Relaxed structures from a DFT study of Ru(cyclo[CH2CHCHCHCHCH]) adsorbed on Ru(10-15)

They can include metastable forms and reference structures, such as a clean host or a free molecule. Learned potentials proposed many of the starting structures, and made any amorphous part.

A slab (C6H7Ru81), relaxed in rev-vdW-DF2 with the first 40 atoms held:
94
Lattice="12.5651 0 0 -1.1695 10.7792 0 0 0 25" pbc="T T F"
Ru 6.883 0.747 6
Ru 6.591 3.442 6
Ru 6.299 6.136 6
Ru 6.006 8.831 6
Ru 0.308 0.034 6.134
Ru 0.016 2.728 6.134
Ru -0.276 5.423 6.134
Ru -0.569 8.118 6.134
Ru 4.544 1.856 6.803
Ru 4.252 4.551 6.803
Ru 3.96 7.246 6.803
Ru 3.667 9.941 6.803
Ru 10.535 1.143 6.937
Ru 10.242 3.838 6.937
Ru 9.95 6.533 6.937
Ru 9.657 9.227 6.937
Ru 2.498 0.271 7.607
Ru 2.205 2.966 7.607
Ru 1.913 5.661 7.607
Ru 1.621 8.355 7.607
Ru 8.196 2.252 7.741
Ru 7.903 4.947 7.741
Ru 7.611 7.642 7.741
Ru 7.318 10.337 7.741
Ru 0.159 1.381 8.411
Ru -0.134 4.075 8.411
Ru -0.426 6.77 8.411
Ru -0.718 9.465 8.411
Ru 6.149 0.667 8.544
Ru 5.857 3.362 8.544
Ru 5.564 6.057 8.544
Ru 5.272 8.752 8.544
Ru 10.385 2.49 9.214
Ru 10.092 5.185 9.214
Ru 9.8 7.88 9.214
Ru 9.508 10.574 9.214
Ru 3.81 1.777 9.348
Ru 3.518 4.471 9.348
Ru 3.225 7.166 9.348
Ru 2.933 9.861 9.348
Ru 8.34 0.918 10.007
Ru 8.054 3.603 10.008
Ru 7.762 6.292 10.013
Ru 7.458 8.99 10.008
Ru 1.766 0.188 10.129
Ru 1.478 2.883 10.119
Ru 1.188 5.58 10.116
Ru 0.886 8.274 10.125
Ru 5.997 2.02 10.801
Ru 5.706 4.704 10.802
Ru 5.421 7.407 10.794
Ru 5.124 10.095 10.79
Ru 11.673 3.992 10.945
Ru 11.104 9.392 10.914
Ru 11.972 1.289 10.951
Ru 11.391 6.693 10.95
Ru 3.631 3.12 11.646
Ru 3.348 5.811 11.644
Ru 3.048 8.511 11.643
Ru 3.927 0.423 11.652
Ru 9.623 2.415 11.738
Ru 9.332 5.101 11.738
Ru 9.063 7.718 11.728
Ru 8.736 10.578 11.705
Ru 1.596 1.557 12.325
Ru 1.276 4.224 12.324
Ru 1.028 6.892 12.318
Ru 0.712 9.611 12.321
Ru 7.542 0.831 12.479
Ru 7.257 3.516 12.475
Ru 6.959 6.198 12.485
Ru 6.664 8.899 12.56
Ru 11.904 2.667 13.09
Ru 11.616 5.338 13.09
Ru 10.94 10.695 13.15
Ru 5.309 1.943 13.235
Ru 5.02 4.628 13.237
Ru 4.731 7.331 13.235
Ru 11.291 8.018 13.166
Ru 4.442 10.023 13.235
Ru 8.841 9.139 13.754
H 0.771 8.813 15.013
C -0.319 8.908 15.06
C -0.873 10.254 15.172
C 11.453 7.758 15.349
H 0.974 0.297 15.413
C 10.288 10.383 15.447
H -0.554 6.838 15.567
H 11.063 0.596 15.682
C 9.466 9.227 15.747
H 9.492 7.072 15.952
C 10.162 7.931 16.123
H 8.546 9.451 16.307
H 10.388 7.928 17.214

A slab (C6H7Ru81), relaxed in rev-vdW-DF2 with the first 40 atoms held:
94
Lattice="12.5651 0 0 -1.1695 10.7792 0 0 0 25" pbc="T T F"
Ru 6.883 0.747 6
Ru 6.591 3.442 6
Ru 6.299 6.136 6
Ru 6.006 8.831 6
Ru 0.308 0.034 6.134
Ru 0.016 2.728 6.134
Ru -0.276 5.423 6.134
Ru -0.569 8.118 6.134
Ru 4.544 1.856 6.803
Ru 4.252 4.551 6.803
Ru 3.96 7.246 6.803
Ru 3.667 9.941 6.803
Ru 10.535 1.143 6.937
Ru 10.242 3.838 6.937
Ru 9.95 6.533 6.937
Ru 9.657 9.227 6.937
Ru 2.498 0.271 7.607
Ru 2.205 2.966 7.607
Ru 1.913 5.661 7.607
Ru 1.621 8.355 7.607
Ru 8.196 2.252 7.741
Ru 7.903 4.947 7.741
Ru 7.611 7.642 7.741
Ru 7.318 10.337 7.741
Ru 0.159 1.381 8.411
Ru -0.134 4.075 8.411
Ru -0.426 6.77 8.411
Ru -0.718 9.465 8.411
Ru 6.149 0.667 8.544
Ru 5.857 3.362 8.544
Ru 5.564 6.057 8.544
Ru 5.272 8.752 8.544
Ru 10.385 2.49 9.214
Ru 10.092 5.185 9.214
Ru 9.8 7.88 9.214
Ru 9.508 10.574 9.214
Ru 3.81 1.777 9.348
Ru 3.518 4.471 9.348
Ru 3.225 7.166 9.348
Ru 2.933 9.861 9.348
Ru 8.329 0.913 10.003
Ru 8.053 3.602 10.008
Ru 7.76 6.291 10.012
Ru 7.46 8.995 10.018
Ru 1.765 0.19 10.129
Ru 1.476 2.888 10.121
Ru 1.186 5.582 10.118
Ru 0.879 8.278 10.124
Ru 6.001 2.022 10.801
Ru 5.705 4.702 10.804
Ru 5.423 7.41 10.794
Ru 5.124 10.097 10.793
Ru 11.095 9.396 10.934
Ru 11.971 1.292 10.961
Ru 11.677 3.99 10.953
Ru 11.393 6.685 10.954
Ru 3.63 3.118 11.644
Ru 3.346 5.809 11.646
Ru 3.045 8.512 11.647
Ru 3.924 0.42 11.652
Ru 9.622 2.414 11.736
Ru 9.327 5.099 11.725
Ru 9.055 7.728 11.716
Ru 8.757 10.582 11.706
Ru 1.593 1.549 12.332
Ru 1.281 4.235 12.33
Ru 1.037 6.907 12.316
Ru 0.708 9.63 12.323
Ru 7.543 0.824 12.479
Ru 7.26 3.516 12.475
Ru 6.953 6.196 12.482
Ru 6.669 8.891 12.576
Ru 11.918 2.652 13.097
Ru 11.615 5.349 13.126
Ru 10.921 10.709 13.129
Ru 5.308 1.939 13.234
Ru 5.021 4.627 13.238
Ru 4.729 7.333 13.233
Ru 11.264 8.014 13.156
Ru 4.442 10.023 13.236
Ru 8.894 9.091 13.794
H 9.039 5.919 14.935
C 11.061 6.716 15.002
H 11.678 5.788 15.193
C -0.752 7.934 15.227
H 0.332 7.911 15.361
C 11.098 9.159 15.447
C 9.64 6.61 15.549
H -0.886 10.07 15.637
C 8.941 7.95 15.676
C 9.7 9.147 15.801
H 7.95 7.922 16.137
H 9.274 10.043 16.264
H 9.691 6.152 16.561

A slab (C6H7Ru81), relaxed in rev-vdW-DF2 with the first 40 atoms held:
94
Lattice="12.5651 0 0 -1.1695 10.7792 0 0 0 25" pbc="T T F"
Ru 6.883 0.747 6
Ru 6.591 3.442 6
Ru 6.299 6.136 6
Ru 6.006 8.831 6
Ru 0.308 0.034 6.134
Ru 0.016 2.728 6.134
Ru -0.276 5.423 6.134
Ru -0.569 8.118 6.134
Ru 4.544 1.856 6.803
Ru 4.252 4.551 6.803
Ru 3.96 7.246 6.803
Ru 3.667 9.941 6.803
Ru 10.535 1.143 6.937
Ru 10.242 3.838 6.937
Ru 9.95 6.533 6.937
Ru 9.657 9.227 6.937
Ru 2.498 0.271 7.607
Ru 2.205 2.966 7.607
Ru 1.913 5.661 7.607
Ru 1.621 8.355 7.607
Ru 8.196 2.252 7.741
Ru 7.903 4.947 7.741
Ru 7.611 7.642 7.741
Ru 7.318 10.337 7.741
Ru 0.159 1.381 8.411
Ru -0.134 4.075 8.411
Ru -0.426 6.77 8.411
Ru -0.718 9.465 8.411
Ru 6.149 0.667 8.544
Ru 5.857 3.362 8.544
Ru 5.564 6.057 8.544
Ru 5.272 8.752 8.544
Ru 10.385 2.49 9.214
Ru 10.092 5.185 9.214
Ru 9.8 7.88 9.214
Ru 9.508 10.574 9.214
Ru 3.81 1.777 9.348
Ru 3.518 4.471 9.348
Ru 3.225 7.166 9.348
Ru 2.933 9.861 9.348
Ru 8.34 0.91 10.004
Ru 8.058 3.6 10.01
Ru 7.756 6.291 10.002
Ru 7.465 8.988 10.018
Ru 1.768 0.191 10.118
Ru 1.475 2.888 10.111
Ru 1.185 5.581 10.111
Ru 0.889 8.277 10.119
Ru 5.998 2.019 10.8
Ru 5.704 4.702 10.801
Ru 5.417 7.407 10.795
Ru 5.13 10.096 10.8
Ru 11.975 1.294 10.945
Ru 11.671 3.995 10.943
Ru 11.386 6.694 10.947
Ru 11.098 9.384 10.93
Ru 3.634 3.12 11.642
Ru 3.344 5.815 11.647
Ru 3.043 8.511 11.647
Ru 3.926 0.424 11.652
Ru 9.626 2.404 11.738
Ru 9.332 5.103 11.74
Ru 8.753 10.535 11.74
Ru 9.046 7.751 11.751
Ru 1.603 1.557 12.324
Ru 1.283 4.232 12.324
Ru 1.019 6.907 12.326
Ru 0.687 9.618 12.328
Ru 7.54 0.832 12.473
Ru 7.26 3.516 12.474
Ru 6.955 6.191 12.471
Ru 6.666 8.906 12.532
Ru 11.913 2.657 13.084
Ru 11.616 5.352 13.087
Ru 11.267 8.055 13.092
Ru 10.982 10.731 13.095
Ru 5.314 1.938 13.235
Ru 5.022 4.635 13.236
Ru 4.729 7.33 13.23
Ru 4.438 10.023 13.233
Ru 8.981 9.146 13.934
H 9.301 0.901 15.308
H 6.859 7.628 15.45
C 7.642 8.369 15.628
C 8.35 10.641 15.563
H 11.678 0.217 15.7
H 6.291 10.041 15.666
H 9.205 6.845 15.756
C 8.962 7.908 15.808
C 9.696 10.259 15.751
C 10.015 8.87 15.903
H 11.051 8.553 16.041
C 7.258 9.751 16.106
H 7.156 9.812 17.211

A slab (C6H7Ru81), relaxed in rev-vdW-DF2 with the first 40 atoms held:
94
Lattice="12.5651 0 0 -1.1695 10.7792 0 0 0 25" pbc="T T F"
Ru 6.883 0.747 6
Ru 6.591 3.442 6
Ru 6.299 6.136 6
Ru 6.006 8.831 6
Ru 0.308 0.034 6.134
Ru 0.016 2.728 6.134
Ru -0.276 5.423 6.134
Ru -0.569 8.118 6.134
Ru 4.544 1.856 6.803
Ru 4.252 4.551 6.803
Ru 3.96 7.246 6.803
Ru 3.667 9.941 6.803
Ru 10.535 1.143 6.937
Ru 10.242 3.838 6.937
Ru 9.95 6.533 6.937
Ru 9.657 9.227 6.937
Ru 2.498 0.271 7.607
Ru 2.205 2.966 7.607
Ru 1.913 5.661 7.607
Ru 1.621 8.355 7.607
Ru 8.196 2.252 7.741
Ru 7.903 4.947 7.741
Ru 7.611 7.642 7.741
Ru 7.318 10.337 7.741
Ru 0.159 1.381 8.411
Ru -0.134 4.075 8.411
Ru -0.426 6.77 8.411
Ru -0.718 9.465 8.411
Ru 6.149 0.667 8.544
Ru 5.857 3.362 8.544
Ru 5.564 6.057 8.544
Ru 5.272 8.752 8.544
Ru 10.385 2.49 9.214
Ru 10.092 5.185 9.214
Ru 9.8 7.88 9.214
Ru 9.508 10.574 9.214
Ru 3.81 1.777 9.348
Ru 3.518 4.471 9.348
Ru 3.225 7.166 9.348
Ru 2.933 9.861 9.348
Ru 8.338 0.908 10.003
Ru 8.057 3.602 10.008
Ru 7.754 6.289 10.003
Ru 7.465 8.99 10.019
Ru 1.764 0.189 10.118
Ru 1.478 2.883 10.116
Ru 1.187 5.58 10.111
Ru 0.888 8.276 10.12
Ru 5.997 2.02 10.799
Ru 5.703 4.704 10.804
Ru 5.422 7.409 10.798
Ru 5.125 10.098 10.796
Ru 11.975 1.294 10.946
Ru 11.671 3.997 10.941
Ru 11.388 6.694 10.944
Ru 11.106 9.39 10.945
Ru 3.639 3.126 11.641
Ru 3.349 5.813 11.645
Ru 3.042 8.514 11.648
Ru 3.921 0.424 11.652
Ru 9.628 2.4 11.731
Ru 9.333 5.105 11.738
Ru 9.051 7.746 11.739
Ru 8.756 10.557 11.733
Ru 1.588 1.546 12.333
Ru 1.289 4.231 12.322
Ru 1.022 6.903 12.324
Ru 0.695 9.613 12.331
Ru 7.536 0.835 12.472
Ru 7.261 3.516 12.473
Ru 6.961 6.204 12.477
Ru 6.649 8.9 12.539
Ru 11.914 2.684 13.084
Ru 11.626 5.35 13.083
Ru 11.269 8.026 13.106
Ru 11.004 10.726 13.138
Ru 5.312 1.94 13.233
Ru 5.026 4.636 13.24
Ru 4.729 7.333 13.233
Ru 4.438 10.028 13.233
Ru 8.956 9.097 13.881
H 11.867 0.654 15.173
H 9.389 0.81 15.258
C 10.123 10.474 15.316
C 8.705 10.636 15.481
H 10.423 7.143 15.734
C 9.961 8.135 15.722
H -0.734 9.228 15.791
C 7.923 9.5 15.826
H 7.938 7.316 15.923
C 8.555 8.215 15.875
H 6.841 9.588 15.924
C 10.784 9.352 16.104
H 10.78 9.541 17.198

A slab (C6H7Ru81), relaxed in rev-vdW-DF2 with the first 40 atoms held:
94
Lattice="12.5651 0 0 -1.1695 10.7792 0 0 0 25" pbc="T T F"
Ru 6.883 0.747 6
Ru 6.591 3.442 6
Ru 6.299 6.136 6
Ru 6.006 8.831 6
Ru 0.308 0.034 6.134
Ru 0.016 2.728 6.134
Ru -0.276 5.423 6.134
Ru -0.569 8.118 6.134
Ru 4.544 1.856 6.803
Ru 4.252 4.551 6.803
Ru 3.96 7.246 6.803
Ru 3.667 9.941 6.803
Ru 10.535 1.143 6.937
Ru 10.242 3.838 6.937
Ru 9.95 6.533 6.937
Ru 9.657 9.227 6.937
Ru 2.498 0.271 7.607
Ru 2.205 2.966 7.607
Ru 1.913 5.661 7.607
Ru 1.621 8.355 7.607
Ru 8.196 2.252 7.741
Ru 7.903 4.947 7.741
Ru 7.611 7.642 7.741
Ru 7.318 10.337 7.741
Ru 0.159 1.381 8.411
Ru -0.134 4.075 8.411
Ru -0.426 6.77 8.411
Ru -0.718 9.465 8.411
Ru 6.149 0.667 8.544
Ru 5.857 3.362 8.544
Ru 5.564 6.057 8.544
Ru 5.272 8.752 8.544
Ru 10.385 2.49 9.214
Ru 10.092 5.185 9.214
Ru 9.8 7.88 9.214
Ru 9.508 10.574 9.214
Ru 3.81 1.777 9.348
Ru 3.518 4.471 9.348
Ru 3.225 7.166 9.348
Ru 2.933 9.861 9.348
Ru 8.34 0.9 10.003
Ru 8.049 3.603 10.018
Ru 7.756 6.298 10.002
Ru 7.473 8.991 10.01
Ru 1.77 0.188 10.11
Ru 1.474 2.887 10.118
Ru 1.183 5.579 10.118
Ru 0.89 8.276 10.112
Ru 6.005 2.021 10.8
Ru 5.709 4.709 10.793
Ru 5.411 7.411 10.8
Ru 5.12 10.095 10.801
Ru 11.972 1.304 10.945
Ru 11.682 3.994 10.93
Ru 11.388 6.683 10.947
Ru 11.086 9.381 10.943
Ru 3.929 0.426 11.647
Ru 3.628 3.122 11.646
Ru 3.049 8.51 11.642
Ru 9.639 2.367 11.739
Ru 3.34 5.815 11.653
Ru 9.04 7.796 11.741
Ru 8.748 10.495 11.738
Ru 9.328 5.149 11.753
Ru 1.609 1.512 12.323
Ru 1.271 4.226 12.329
Ru 1.015 6.941 12.326
Ru 0.699 9.617 12.324
Ru 7.54 0.807 12.474
Ru 7.252 3.511 12.53
Ru 6.953 6.227 12.47
Ru 6.675 8.906 12.474
Ru 11.859 2.655 13.094
Ru 11.56 5.328 13.094
Ru 11.324 8.042 13.087
Ru 11.035 10.739 13.084
Ru 5.314 1.944 13.234
Ru 5.02 4.636 13.228
Ru 4.729 7.329 13.236
Ru 4.437 10.026 13.235
Ru 9.564 3.763 13.936
H 9.209 1.104 15.288
H 7.172 4.831 15.443
C 9.221 2.165 15.551
H 7.084 2.351 15.644
C 8.083 4.255 15.623
H 11.406 2.233 15.703
C 10.466 2.798 15.754
C 9.288 4.962 15.816
H 9.32 6.052 15.772
C 10.508 4.222 15.916
C 7.973 2.822 16.091
H 11.461 4.733 16.063
H 7.88 2.735 17.195
